Relaxed surfaces of Y4RhSn4 (C2/m)

Miller indices refer to the conventional cell with roughly a = 11.2 Å, b = 4.4 Å, c = 19.3 Å, beta = 105.2°. A slab's termination, or an adsorbate's site, needn't be the most stable one. Unless it was free, the lattice is the bulk crystal's, which may come from another functional.

A (20-1) slab (4 Rh, 16 Sn and 16 Y atoms), relaxed in r2SCAN:
36
Lattice="4.4962 0 0 2.2481 18.3413 0 0 0 24.6568" pbc="T T F"
Y 2.248 15.15 7.96
Y 4.496 1.135 8.139
Y 2.248 10.777 8.06
Sn 4.496 17.324 8.122
Sn 4.496 8.691 8.255
Sn 4.496 12.961 8.347
Y 4.496 5.62 8.404
Sn 2.248 3.279 8.508
Rh 2.248 7.592 9.145
Rh 4.496 10.852 10.126
Sn 4.496 15.108 10.385
Sn 2.248 1.028 10.6
Sn 2.248 5.349 10.646
Y 2.248 12.874 10.814
Sn 2.248 9.678 10.983
Y 2.248 17.227 10.956
Y 4.496 3.119 11.175
Y 4.496 7.419 11.432
Y 4.496 10.696 13.225
Y 4.496 14.996 13.482
Y 2.248 0.888 13.701
Sn 2.248 8.437 13.674
Y 2.248 5.241 13.843
Sn 2.248 12.766 14.011
Sn 2.248 17.087 14.057
Sn 4.496 3.007 14.272
Rh 4.496 7.264 14.53
Rh 2.248 10.524 15.511
Sn 2.248 14.836 16.149
Sn 4.496 5.154 16.309
Y 4.496 12.495 16.253
Sn 4.496 9.424 16.402
Sn 4.496 0.791 16.535
Y 4.496 16.98 16.518
Y 2.248 7.339 16.597
Y 2.248 2.965 16.697

A (001) slab (2 Rh, 8 Sn and 8 Y atoms), relaxed in r2SCAN with the first 8 atoms held:
18
Lattice="4.4962 0 0 2.2481 5.5898 0 0 0 31.4047" pbc="T T F"
Y 2.248 2.325 13.004
Rh 2.248 5.451 12.967
Y 4.496 4.828 14.998
Sn 4.496 1.603 15.053
Y 2.248 2.216 17.28
Sn 2.248 5.291 17.275
Sn 4.496 1.799 19.422
Y 4.496 4.838 19.457
Sn 4.496 4.76 7.593
Y 4.496 1.454 7.765
Y 2.248 3.95 9.65
Rh 2.248 0.926 9.705
Sn 4.496 1.654 10.882
Sn 4.496 4.648 11.838
Y 2.248 2.191 21.65
Sn 2.248 5.286 21.629
Y 4.496 4.737 23.682
Sn 4.496 1.451 23.941

A (10-1) slab (4 Rh, 16 Sn and 16 Y atoms), relaxed in r2SCAN:
36
Lattice="4.4962 0 0 0 19.3893 0 0 0 25.7779" pbc="T T F"
Sn 0 12.426 7.755
Y 2.248 14.725 7.839
Sn 0 16.81 8.592
Sn 2.248 8.731 8.977
Rh 0 10.075 9.114
Y 0 6.674 9.218
Y 2.248 18.915 9.168
Y 2.248 11.778 9.958
Sn 0 1.531 10.069
Sn 0 14.122 10.158
Y 2.248 3.851 10.601
Y 2.248 16.024 11.315
Sn 0 18.185 11.51
Sn 2.248 6.932 11.571
Y 0 9.221 11.71
Rh 0 5.495 11.771
Y 2.248 0.654 12.607
Sn 0 2.932 12.683
Sn 2.248 10.981 13.095
Y 0 13.258 13.171
Rh 2.248 8.418 14.007
Y 2.248 4.692 14.068
Sn 0 6.981 14.207
Sn 2.248 15.118 14.268
Y 0 17.278 14.463
Y 0 10.062 15.177
Sn 2.248 19.18 15.62
Sn 2.248 12.382 15.709
Y 0 2.135 15.82
Y 2.248 7.239 16.56
Y 0 14.387 16.61
Rh 2.248 3.838 16.664
Sn 0 5.182 16.8
Sn 2.248 16.492 17.186
Y 0 18.578 17.939
Sn 2.248 1.487 18.022

A (100) slab (4 Rh, 16 Sn and 16 Y atoms), relaxed in r2SCAN with the first 14 atoms held:
36
Lattice="4.4962 0 0 0 18.9565 0 0 0 26.3926" pbc="T T F"
Y 2.248 0.789 11.199
Sn 0 17.52 11.32
Y 0 7.807 12.024
Rh 2.248 9.93 12.107
Rh 0 13.315 12.267
Y 2.248 15.437 12.35
Sn 2.248 5.725 13.054
Y 0 3.499 13.175
Sn 2.248 12.456 13.339
Sn 2.248 1.532 14.146
Sn 2.248 8.359 14.325
Y 0 18.312 14.292
Y 0 10.524 14.499
Y 0 14.15 15.279
Sn 0 4.342 7.643
Y 2.248 2.147 7.807
Sn 0 0.068 8.486
Sn 0 6.941 8.912
Y 2.248 16.894 8.973
Y 2.248 8.957 9.422
Y 2.248 5.016 10.015
Sn 0 14.903 9.973
Sn 0 2.776 10.168
Y 2.248 12.765 10.226
Sn 0 10.749 10.863
Sn 2.248 16.361 15.436
Y 0 6.433 15.475
Sn 2.248 4.26 15.91
Sn 2.248 12.216 16.474
Y 0 2.166 16.551
Sn 2.248 18.937 16.904
Rh 0 11.036 17.222
Y 2.248 9.335 17.443
Rh 2.248 14.682 17.527
Y 0 16.611 17.744
Sn 0 13.447 18.522
